Relaxed structures: Pm-3m KMgF3(110) on Fd-3m Si(110)

1 cell of KMgF3(110) on 1 of Si(110), with [001] along [1-10]; the film is strained by −2.8% and −2.8% in the plane and +2.1% along its normal. The learned potential PET-MAD placed the film on the substrate, for up to three pairs of terminations. DFT then relaxed up to 6 Å on each side of the interface, with the rest of the substrate held and the rest of the film rigid, and the same atoms of each slab alone.

The interface (21 F, 2 H, 7 K, 7 Mg and 24 Si atoms), relaxed in r2SCAN+rVV10:
61
Lattice="3.8403 0 0 0 5.431 0 0 0 57.6" pbc="T T F"
H 0.008 2.223 7.027
H 1.932 4.58 7.027
Si 1.927 0.02 8.242
Si 0.008 1.355 8.243
Si 0.006 2.723 10.143
Si 1.927 4.077 10.141
Si 1.922 0.004 12.057
Si 0.004 1.359 12.055
Si 0 2.716 13.97
Si 1.92 4.073 13.97
Si 1.92 0 15.89
Si 0 1.358 15.89
Si 0 2.716 17.81
Si 1.92 4.073 17.81
Si 1.92 0 19.73
Si 0 1.358 19.73
Si 0 2.716 21.651
Si 1.92 4.073 21.651
Si 1.92 0 23.571
Si 0 1.358 23.571
Si 3.826 2.717 25.493
Si 1.906 4.077 25.501
Si 3.812 1.329 27.402
Si 1.894 5.415 27.436
Si 3.828 2.883 29.133
Si 1.877 4.212 29.454
F 0.213 1.98 30.697
K 2.377 0.661 32.147
Mg 0.512 3.336 32.164
F 2.427 3.312 32.365
F 0.485 4.752 33.509
F 0.499 1.982 33.594
Mg 0.486 0.616 35.003
F 2.406 0.604 35.021
K 2.409 3.328 35.022
F 0.484 1.961 36.446
F 0.485 4.675 36.423
K 2.404 0.611 37.864
Mg 0.484 3.326 37.864
F 2.404 3.326 37.864
F 0.484 1.968 39.29
F 0.484 4.684 39.29
Mg 0.484 0.611 40.715
F 2.404 0.611 40.715
K 2.404 3.326 40.715
F 0.484 1.968 42.141
F 0.484 4.684 42.141
K 2.404 0.611 43.566
Mg 0.484 3.326 43.566
F 2.404 3.326 43.566
F 0.484 1.968 44.991
F 0.484 4.684 44.991
Mg 0.485 0.616 46.434
F 2.405 0.605 46.424
K 2.405 3.352 46.398
F 0.483 2.054 47.753
F 0.483 4.773 47.96
Mg 0.485 3.269 49.228
F 2.405 3.572 49.381
K 2.404 0.725 49.454
F 0.482 1.924 50.518

The strained slab of Pm-3m KMgF3(110) alone (21 F, 7 K and 7 Mg atoms), relaxed in r2SCAN+rVV10:
35
Lattice="3.8403 0 0 0 5.431 0 0 0 33.6" pbc="T T F"
F 0.423 1.843 7.011
K 2.343 0.657 8.06
F 2.343 3.497 8.142
Mg 0.423 3.202 8.281
F 0.423 4.715 9.543
F 0.423 2.003 9.773
F 2.344 0.546 11.088
Mg 0.424 0.553 11.076
K 2.344 3.288 11.111
F 0.424 1.887 12.542
F 0.424 4.606 12.492
K 2.345 0.549 13.947
Mg 0.425 3.264 13.947
F 2.345 3.264 13.947
F 0.425 1.907 15.372
F 0.425 4.622 15.372
Mg 0.425 0.549 16.798
F 2.345 0.549 16.798
K 2.345 3.264 16.798
F 0.425 1.907 18.223
F 0.425 4.622 18.223
K 2.345 0.549 19.649
Mg 0.425 3.264 19.649
F 2.345 3.264 19.649
F 0.425 1.907 21.074
F 0.425 4.622 21.074
F 2.345 0.543 22.507
Mg 0.426 0.554 22.516
K 2.345 3.29 22.481
F 0.423 1.992 23.836
F 0.423 4.711 24.042
Mg 0.425 3.208 25.311
K 2.344 0.663 25.537
F 2.345 3.51 25.463
F 0.423 1.862 26.601
